Relaxed structures from a DFT study of gaseous CoCp(CNMe); name: (cyclopentadienyl)(methyl isocyanide)cobalt

They can include metastable forms and fragments. An ion may have rearranged or come apart. Learned potentials proposed many of the starting structures.

The neutral form of CoCp(CNMe) (7 C, 1 Co, 8 H and 1 N atoms, triplet), relaxed in ωB97X-D3(BJ):
17
pbc="F F F"
Co 0.338 -0.881 -0.144
C 1.693 -0.92 1.551
C 1.348 0.442 1.35
C 1.778 0.82 0.042
C 2.389 -0.309 -0.564
C 2.336 -1.398 0.364
H 1.511 -1.498 2.457
H 0.841 1.086 2.069
H 1.657 1.803 -0.414
H 2.832 -0.339 -1.56
H 2.773 -2.387 0.223
C -1.369 -0.272 -0.53
N -2.417 0.193 -0.74
C -3.678 0.796 -0.979
H -4.16 1.048 -0.023
H -3.547 1.715 -1.569
H -4.324 0.101 -1.535

The cation of CoCp(CNMe) (7 C, 1 Co, 8 H and 1 N atoms, charge +1, quartet), relaxed in ωB97X-D3(BJ):
17
pbc="F F F"
Co 0.502 -0.547 -0.434
C 1.523 -0.873 1.485
C 1.472 0.533 1.284
C 2.139 0.83 0.064
C 2.619 -0.397 -0.492
C 2.236 -1.455 0.391
H 1.095 -1.415 2.33
H 0.986 1.257 1.94
H 2.267 1.822 -0.371
H 3.203 -0.504 -1.407
H 2.476 -2.512 0.269
C -1.422 -0.024 -0.649
N -2.521 0.288 -0.756
C -3.892 0.678 -0.889
H -4.306 0.856 0.112
H -3.938 1.597 -1.489
H -4.44 -0.132 -1.39

The anion of CoCp(CNMe) (7 C, 1 Co, 8 H and 1 N atoms, charge -1, doublet), relaxed in ωB97X-D3(BJ):
17
pbc="F F F"
Co 0.181 -0.472 -0.161
C 1.684 -0.944 1.521
C 1.484 0.461 1.608
C 1.843 1.026 0.354
C 2.305 -0.019 -0.497
C 2.205 -1.248 0.231
H 1.47 -1.67 2.308
H 1.066 0.999 2.461
H 1.779 2.083 0.087
H 2.693 0.103 -1.51
H 2.501 -2.236 -0.124
C -1.58 -0.499 -0.382
N -2.814 -0.516 -0.5
C -3.546 0.527 -1.209
H -4.25 1.031 -0.522
H -2.874 1.292 -1.645
H -4.147 0.083 -2.022

The neutral form of Co(CNMe) (2 C, 1 Co, 3 H and 1 N atoms, doublet), relaxed in ωB97X-D3(BJ):
7
pbc="F F F"
Co -1.024 1.141 -2.974
C -0.473 0.527 -1.372
N -0.116 0.13 -0.336
C 0.319 -0.355 0.926
H -0.527 -0.4 1.614
H 1.08 0.312 1.333
H 0.741 -1.355 0.809

The cation of Co(CNMe) (2 C, 1 Co, 3 H and 1 N atoms, charge +1, triplet), relaxed in ωB97X-D3(BJ):
7
pbc="F F F"
Co -1.031 1.143 -3.065
C -0.456 0.505 -1.354
N -0.11 0.122 -0.327
C 0.321 -0.356 0.954
H -0.54 -0.385 1.621
H 1.078 0.325 1.341
H 0.737 -1.355 0.829

The anion of Co(CNMe) (2 C, 1 Co, 3 H and 1 N atoms, charge -1, triplet), relaxed in ωB97X-D3(BJ):
7
pbc="F F F"
Co -1.579 0.935 -2.449
C -0.215 0.542 -1.329
N 0.646 0.243 -0.501
C 0.336 -0.319 0.81
H -0.745 -0.438 0.959
H 0.736 0.332 1.595
H 0.82 -1.296 0.915
